Relaxed structures: I4/mmm WSi2(001) on C2/m NbAs2(10-1)

9 cells of WSi2(001) on 3 of NbAs2(10-1), with [100] along [111]; the film is strained by +1.5% and −4.5% in the plane and +0.9% along its normal. The learned potential PET-MAD placed the film on the substrate, for up to three pairs of terminations. DFT then relaxed up to 6 Å on each side of the interface, with the rest of the substrate held and the rest of the film rigid, and the same atoms of each slab alone.

The interface (48 As, 24 Nb, 54 Si and 27 W atoms), relaxed in r2SCAN+rVV10:
153
Lattice="3.4045 8.7606 0 -10.2135 0 0 0 0 40.32" pbc="T T F"
As -6.808 8.428 7.419
As -3.403 8.428 7.419
As 0.001 8.428 7.419
As -6.809 3.318 7.9
As -3.405 3.318 7.9
As 0 3.318 7.9
Nb -8.516 1.438 8.566
Nb -5.111 1.438 8.566
Nb -1.707 1.438 8.566
Nb -5.108 7.22 9.088
Nb -1.703 7.22 9.088
Nb 1.701 7.22 9.088
As -6.807 5.174 9.446
As -3.403 5.174 9.446
As 0.002 5.174 9.446
As -6.811 0.16 10.28
As -3.407 0.16 10.28
As -0.002 0.16 10.28
As -8.513 2.635 10.942
As -5.109 2.635 10.942
As -1.704 2.635 10.942
As -5.109 6.361 11.593
As -1.704 6.361 11.593
As 1.7 6.361 11.593
Nb -6.811 4.376 12.082
Nb -3.407 4.376 12.082
Nb -0.002 4.376 12.082
Nb -6.809 1.377 12.669
Nb -3.405 1.377 12.669
Nb 0 1.377 12.669
As -5.107 8.159 13.2
As -1.702 8.159 13.2
As 1.702 8.159 13.2
As -8.511 3.121 13.845
As -5.107 3.121 13.845
As -1.702 3.121 13.845
As -6.809 5.562 14.563
As -3.405 5.562 14.563
As 0 5.562 14.563
As -6.809 0.524 15.207
As -3.405 0.524 15.207
As 0 0.524 15.207
Nb -5.107 7.306 15.739
Nb -1.702 7.306 15.739
Nb 1.702 7.306 15.739
Nb -8.514 4.32 16.26
Nb -5.092 4.33 16.329
Nb -1.706 4.311 16.31
As -6.799 2.352 16.817
As -3.401 2.335 16.852
As -0.001 2.323 16.855
As -0.016 6.038 17.437
As -6.822 6.07 17.468
As -3.393 6.087 17.471
As -1.702 8.589 18.146
As 1.712 8.507 18.179
As -5.1 8.565 18.298
As -8.535 3.446 18.724
As -1.671 3.445 18.882
As -5.016 3.501 18.924
Nb -0.001 1.439 19.426
Nb -3.345 1.463 19.41
Nb -6.752 1.591 19.355
Nb -0.113 7.268 19.821
Nb -3.319 7.364 19.929
Nb -6.917 7.185 19.955
As 1.574 5.319 20.265
As -5.057 5.482 20.345
As -1.737 5.325 20.426
As -1.824 0.022 21.096
As -5.086 0.392 21.09
As -8.425 1.931 21.345
Si 1.574 4.095 22.276
Si -2.999 1.74 22.443
Si -3.826 8.142 22.434
Si -6.029 2.581 22.523
Si -7.614 6.447 22.51
Si -0.572 7.261 22.494
Si 0.142 0.604 22.618
Si -1.743 4.429 22.605
Si -4.859 5.385 22.638
W -4.983 0.544 23.806
W 1.423 8.389 23.837
W -7.984 1.492 23.895
W -3.869 3.507 23.937
W -2.722 6.394 23.914
W -5.777 7.383 23.933
W -0.865 2.501 23.953
W -6.864 4.476 23.968
W 0.296 5.402 23.956
Si 0.122 0.572 25.207
Si -2.913 1.542 25.166
Si -5.936 2.485 25.174
Si 1.25 3.44 25.151
Si -1.799 4.456 25.224
Si -4.802 5.439 25.233
Si 2.359 6.423 25.194
Si -0.641 7.401 25.163
Si -3.657 8.362 25.165
Si -4.989 0.561 26.5
Si -8.011 1.536 26.51
Si -0.838 2.508 26.508
Si -3.869 3.472 26.512
Si -6.899 4.451 26.517
Si 0.31 5.42 26.509
Si -2.718 6.412 26.509
Si -5.757 7.38 26.515
Si 1.431 8.356 26.505
W 0.112 0.561 27.83
W -2.914 1.535 27.83
W -5.941 2.508 27.83
W 1.247 3.482 27.83
W -1.78 4.455 27.83
W -4.806 5.428 27.83
W 2.381 6.402 27.83
W -0.645 7.375 27.83
W -3.671 8.349 27.83
Si -4.994 0.56 29.139
Si -8.02 1.533 29.139
Si -0.833 2.507 29.139
Si -3.859 3.48 29.139
Si -6.886 4.453 29.139
Si 0.302 5.427 29.139
Si -2.724 6.4 29.139
Si -5.751 7.374 29.139
Si 1.437 8.347 29.139
Si 0.113 0.559 30.453
Si -2.914 1.532 30.453
Si -5.94 2.506 30.453
Si 1.247 3.479 30.453
Si -1.779 4.452 30.453
Si -4.805 5.426 30.453
Si 2.382 6.399 30.453
Si -0.644 7.373 30.453
Si -3.67 8.346 30.453
W -4.993 0.56 31.703
W -8.02 1.534 31.703
W -0.832 2.507 31.703
W -3.859 3.48 31.703
W -6.885 4.454 31.703
W 0.302 5.427 31.703
W -2.724 6.401 31.703
W -5.75 7.374 31.703
W 1.437 8.347 31.703
Si 0.119 0.562 33.031
Si -2.907 1.536 33.031
Si -5.934 2.509 33.031
Si 1.254 3.482 33.031
Si -1.773 4.456 33.031
Si -4.799 5.429 33.031
Si 2.389 6.402 33.031
Si -0.638 7.376 33.031
Si -3.664 8.349 33.031

The strained slab of I4/mmm WSi2(001) alone (54 Si and 27 W atoms), relaxed in r2SCAN+rVV10:
81
Lattice="3.4045 8.7606 0 -10.2135 0 0 0 0 24" pbc="T T F"
Si 0.073 0.676 6.807
Si -2.954 1.649 6.807
Si -5.98 2.622 6.807
Si 1.208 3.596 6.807
Si -1.819 4.569 6.807
Si -4.845 5.543 6.807
Si 2.343 6.516 6.807
Si -0.684 7.489 6.807
Si -3.71 8.463 6.807
W -5.034 0.676 8.096
W -8.06 1.649 8.096
W -0.873 2.622 8.096
W -3.899 3.596 8.096
W -6.926 4.569 8.096
W 0.262 5.543 8.096
W -2.764 6.516 8.096
W -5.791 7.489 8.095
W 1.397 8.463 8.096
Si 0.072 0.676 9.37
Si -2.954 1.649 9.37
Si -5.98 2.623 9.37
Si 1.207 3.596 9.37
Si -1.819 4.569 9.37
Si -4.845 5.543 9.37
Si 2.342 6.516 9.37
Si -0.684 7.489 9.37
Si -3.71 8.463 9.37
Si -5.035 0.676 10.678
Si -8.061 1.649 10.678
Si -0.874 2.623 10.678
Si -3.9 3.596 10.678
Si -6.926 4.569 10.678
Si 0.261 5.543 10.678
Si -2.765 6.516 10.678
Si -5.791 7.49 10.678
Si 1.396 8.463 10.678
W 0.072 0.676 12
W -2.954 1.649 12
W -5.981 2.623 12
W 1.207 3.596 12
W -1.82 4.57 12
W -4.846 5.543 12
W 2.342 6.516 12
W -0.685 7.49 12
W -3.711 8.463 12
Si -5.034 0.674 13.308
Si -8.06 1.648 13.308
Si -0.873 2.621 13.308
Si -3.899 3.595 13.308
Si -6.925 4.568 13.308
Si 0.262 5.542 13.308
Si -2.764 6.515 13.308
Si -5.791 7.488 13.308
Si 1.397 8.462 13.308
Si 0.073 0.674 14.622
Si -2.953 1.647 14.622
Si -5.98 2.62 14.622
Si 1.208 3.594 14.622
Si -1.819 4.567 14.622
Si -4.845 5.541 14.622
Si 2.342 6.514 14.622
Si -0.684 7.487 14.622
Si -3.71 8.461 14.622
W -5.033 0.675 15.872
W -8.059 1.648 15.872
W -0.872 2.622 15.872
W -3.898 3.595 15.872
W -6.925 4.568 15.872
W 0.263 5.542 15.872
W -2.764 6.515 15.872
W -5.79 7.489 15.872
W 1.397 8.462 15.872
Si 0.079 0.677 17.2
Si -2.947 1.65 17.2
Si -5.973 2.624 17.2
Si 1.214 3.597 17.2
Si -1.812 4.57 17.2
Si -4.839 5.544 17.2
Si 2.349 6.517 17.2
Si -0.678 7.491 17.2
Si -3.704 8.464 17.2
